Relaxed surfaces of InRuO4 (P2/c)

Miller indices refer to the conventional cell with roughly a = 4.7 Å, b = 5.7 Å, c = 5.0 Å, beta = 91.0°. A slab's termination, or an adsorbate's site, needn't be the most stable one. Unless it was free, the lattice is the bulk crystal's, which may come from another functional.

A (11-1) slab with O added as an adsorbate (6 In, 25 O and 6 Ru atoms, net moment 2 μB), relaxed in RPBE with the first 22 atoms held:
37
Lattice="6.9358 0 0 -3.0938 6.9119 0 0 0 22.9" pbc="T T F"
O 2.174 4.937 6.131
O -0.547 5.059 6.09
O 4.589 2.937 6.279
O 2.628 0.697 6.837
O 0.376 2.427 6.882
In 2.506 2.916 6.884
Ru 0.92 6.077 6.867
Ru -1.06 3.713 7.307
In 0.626 0.256 7.433
O 5.415 0.252 7.722
O 4.535 5.062 8.105
O 0.403 4.967 8.299
O 5.431 3.012 9.116
O 2.645 3.091 9.059
O 0.768 0.97 9.519
In 5.57 0.951 9.882
Ru 4.057 4.307 9.866
O 3.476 0.538 10.137
O 2.711 5.634 10.262
Ru 2.13 1.865 10.533
In 0.618 5.221 10.517
O -1.516 5.202 10.88
O 0.741 3.167 11.24
O 3.543 3.074 11.325
O 5.762 1.118 12.165
O 1.604 1.124 12.281
O 0.758 6.037 12.73
In -1.402 5.962 12.932
Ru 0.186 2.417 13.048
O -1.183 3.754 13.419
O 3.574 5.543 13.41
In 3.575 3.417 13.472
Ru 5.096 0.113 13.816
O 1.494 3.287 14
O 3.82 1.39 14.167
O -0.355 1.268 14.423
O 1.973 6.172 15.283

A (11-1) slab with O added as an adsorbate (6 In, 25 O and 6 Ru atoms), relaxed in RPBE with the first 22 atoms held:
37
Lattice="6.9358 0 0 -3.0938 6.9119 0 0 0 22.9" pbc="T T F"
O 2.174 4.937 6.131
O -0.547 5.059 6.09
O 4.589 2.937 6.279
O 2.628 0.697 6.837
O 0.376 2.427 6.882
In 2.506 2.916 6.884
Ru 0.92 6.077 6.867
Ru -1.06 3.713 7.307
In 0.626 0.256 7.433
O 5.415 0.252 7.722
O 4.535 5.062 8.105
O 0.403 4.967 8.299
O 5.431 3.012 9.116
O 2.645 3.091 9.059
O 0.768 0.97 9.519
In 5.57 0.951 9.882
Ru 4.057 4.307 9.866
O 3.476 0.538 10.137
O 2.711 5.634 10.262
Ru 2.13 1.865 10.533
In 0.618 5.221 10.517
O -1.516 5.202 10.88
O 0.707 3.11 11.318
O 3.509 3.099 11.347
O 5.62 1.275 12.192
O 1.736 1.125 12.322
O 0.868 5.792 12.564
In -1.188 5.975 13.013
Ru 0.296 2.469 13.101
In 3.88 3.31 13.422
O 3.623 5.498 13.502
Ru 2.321 6.873 13.528
O -1.086 3.845 13.632
O -0.174 1.118 14.296
O 1.348 3.313 14.378
O 4.221 0.253 14.726
O 2.525 2.631 14.825

A (11-1) slab with O added as an adsorbate (6 In, 25 O and 6 Ru atoms, net moment 2 μB), relaxed in RPBE with the first 22 atoms held:
37
Lattice="6.9358 0 0 -3.0938 6.9119 0 0 0 22.9" pbc="T T F"
O 2.174 4.937 6.131
O -0.547 5.059 6.09
O 4.589 2.937 6.279
O 2.628 0.697 6.837
O 0.376 2.427 6.882
In 2.506 2.916 6.884
Ru 0.92 6.077 6.867
Ru -1.06 3.713 7.307
In 0.626 0.256 7.433
O 5.415 0.252 7.722
O 4.535 5.062 8.105
O 0.403 4.967 8.299
O 5.431 3.012 9.116
O 2.645 3.091 9.059
O 0.768 0.97 9.519
In 5.57 0.951 9.882
Ru 4.057 4.307 9.866
O 3.476 0.538 10.137
O 2.711 5.634 10.262
Ru 2.13 1.865 10.533
In 0.618 5.221 10.517
O -1.516 5.202 10.88
O 0.741 3.142 11.261
O 3.555 3.069 11.342
O 5.78 1.182 12.165
O 1.663 1.117 12.278
O 0.822 5.779 12.692
In -1.279 5.95 12.99
Ru 0.268 2.426 13.094
In 3.635 3.306 13.469
O 3.596 5.526 13.47
O -1.181 3.699 13.57
Ru 2.239 6.895 13.577
O 1.593 3.258 14.068
O 3.586 1.096 14.207
O -0.073 1.056 14.304
O 4.429 0.475 15.169

A (11-1) slab with Cl added as an adsorbate (1 Cl, 6 In, 24 O and 6 Ru atoms, net moment 1 μB), relaxed in RPBE with the first 22 atoms held:
37
Lattice="6.9358 0 0 -3.0938 6.9119 0 0 0 22.9" pbc="T T F"
O 2.174 4.937 6.131
O -0.547 5.059 6.09
O 4.589 2.937 6.279
O 2.628 0.697 6.837
O 0.376 2.427 6.882
In 2.506 2.916 6.884
Ru 0.92 6.077 6.867
Ru -1.06 3.713 7.307
In 0.626 0.256 7.433
O 5.415 0.252 7.722
O 4.535 5.062 8.105
O 0.403 4.967 8.299
O 5.431 3.012 9.116
O 2.645 3.091 9.059
O 0.768 0.97 9.519
In 5.57 0.951 9.882
Ru 4.057 4.307 9.866
O 3.476 0.538 10.137
O 2.711 5.634 10.262
Ru 2.13 1.865 10.533
In 0.618 5.221 10.517
O -1.516 5.202 10.88
O 3.549 3.073 11.334
O 0.76 3.168 11.265
O 5.834 1.16 12.126
O 1.599 1.085 12.251
O 0.75 5.929 12.693
In -1.378 5.951 12.942
Ru 0.171 2.392 13.049
O -1.145 3.687 13.397
In 3.588 3.352 13.491
O 3.6 5.481 13.508
Ru 5.152 0.059 13.755
O 1.518 3.031 14.056
O 3.885 1.348 14.15
O -0.338 1.148 14.404
Cl 1.59 5.881 15.735

A (11-1) slab with Cl added as an adsorbate (1 Cl, 6 In, 24 O and 6 Ru atoms, net moment 1 μB), relaxed in RPBE with the first 22 atoms held:
37
Lattice="6.9358 0 0 -3.0938 6.9119 0 0 0 22.9" pbc="T T F"
O 2.174 4.937 6.131
O -0.547 5.059 6.09
O 4.589 2.937 6.279
O 2.628 0.697 6.837
O 0.376 2.427 6.882
In 2.506 2.916 6.884
Ru 0.92 6.077 6.867
Ru -1.06 3.713 7.307
In 0.626 0.256 7.433
O 5.415 0.252 7.722
O 4.535 5.062 8.105
O 0.403 4.967 8.299
O 5.431 3.012 9.116
O 2.645 3.091 9.059
O 0.768 0.97 9.519
In 5.57 0.951 9.882
Ru 4.057 4.307 9.866
O 3.476 0.538 10.137
O 2.711 5.634 10.262
Ru 2.13 1.865 10.533
In 0.618 5.221 10.517
O -1.516 5.202 10.88
O 0.655 3.11 11.224
O 3.474 3.12 11.394
O 5.654 1.227 12.114
O 1.647 1.114 12.315
O 0.857 5.81 12.552
Ru 0.279 2.504 13.029
In -1.221 5.948 12.975
O -1.154 3.781 13.376
Ru 5.358 0.023 13.513
O 3.6 5.587 13.546
In 3.673 3.398 13.727
O 1.511 3.334 13.999
O -0.304 1.238 14.278
O 4.064 0.391 14.582
Cl 3.952 3.097 16.082

A (11-1) slab with Cl added as an adsorbate (1 Cl, 6 In, 24 O and 6 Ru atoms, net moment 1 μB), relaxed in RPBE with the first 22 atoms held:
37
Lattice="6.9358 0 0 -3.0938 6.9119 0 0 0 22.9" pbc="T T F"
O 2.174 4.937 6.131
O -0.547 5.059 6.09
O 4.589 2.937 6.279
O 2.628 0.697 6.837
O 0.376 2.427 6.882
In 2.506 2.916 6.884
Ru 0.92 6.077 6.867
Ru -1.06 3.713 7.307
In 0.626 0.256 7.433
O 5.415 0.252 7.722
O 4.535 5.062 8.105
O 0.403 4.967 8.299
O 5.431 3.012 9.116
O 2.645 3.091 9.059
O 0.768 0.97 9.519
In 5.57 0.951 9.882
Ru 4.057 4.307 9.866
O 3.476 0.538 10.137
O 2.711 5.634 10.262
Ru 2.13 1.865 10.533
In 0.618 5.221 10.517
O -1.516 5.202 10.88
O 0.733 3.143 11.289
O 3.533 3.077 11.36
O 5.86 1.191 12.053
O 1.704 1.125 12.323
O 0.843 5.907 12.589
Ru 0.402 2.491 13.084
Ru 5.366 0.08 13.442
In -1.157 6 13.375
In 3.742 3.253 13.512
O -1.119 3.73 13.459
O 3.476 5.542 13.529
O 1.668 3.27 14.115
O 4.103 1.096 14.231
O -0.184 1.185 14.247
Cl -1.1 6.142 15.771

A (11-1) slab (6 In, 24 O and 6 Ru atoms), relaxed in RPBE with the first 22 atoms held:
36
Lattice="6.9358 0 0 -3.0938 6.9119 0 0 0 22.9" pbc="T T F"
O 2.174 4.937 6.131
O -0.547 5.059 6.09
O 4.589 2.937 6.279
O 2.628 0.697 6.837
O 0.376 2.427 6.882
In 2.506 2.916 6.884
Ru 0.92 6.077 6.867
Ru -1.06 3.713 7.307
In 0.626 0.256 7.433
O 5.415 0.252 7.722
O 4.535 5.062 8.105
O 0.403 4.967 8.299
O 5.431 3.012 9.116
O 2.645 3.091 9.059
O 0.768 0.97 9.519
In 5.57 0.951 9.882
Ru 4.057 4.307 9.866
O 3.476 0.538 10.137
O 2.711 5.634 10.262
Ru 2.13 1.865 10.533
In 0.618 5.221 10.517
O -1.516 5.202 10.88
O 3.543 3.08 11.34
O 0.756 3.161 11.282
O 5.785 1.203 12.101
O 1.653 1.109 12.294
O 0.771 5.921 12.679
In -1.376 5.916 12.964
Ru 0.308 2.458 13.091
Ru 5.266 0.096 13.533
In 3.678 3.256 13.514
O -1.127 3.743 13.514
O 3.558 5.474 13.56
O 1.596 3.236 14.118
O -0.199 1.111 14.312
O 4.011 1.235 14.27
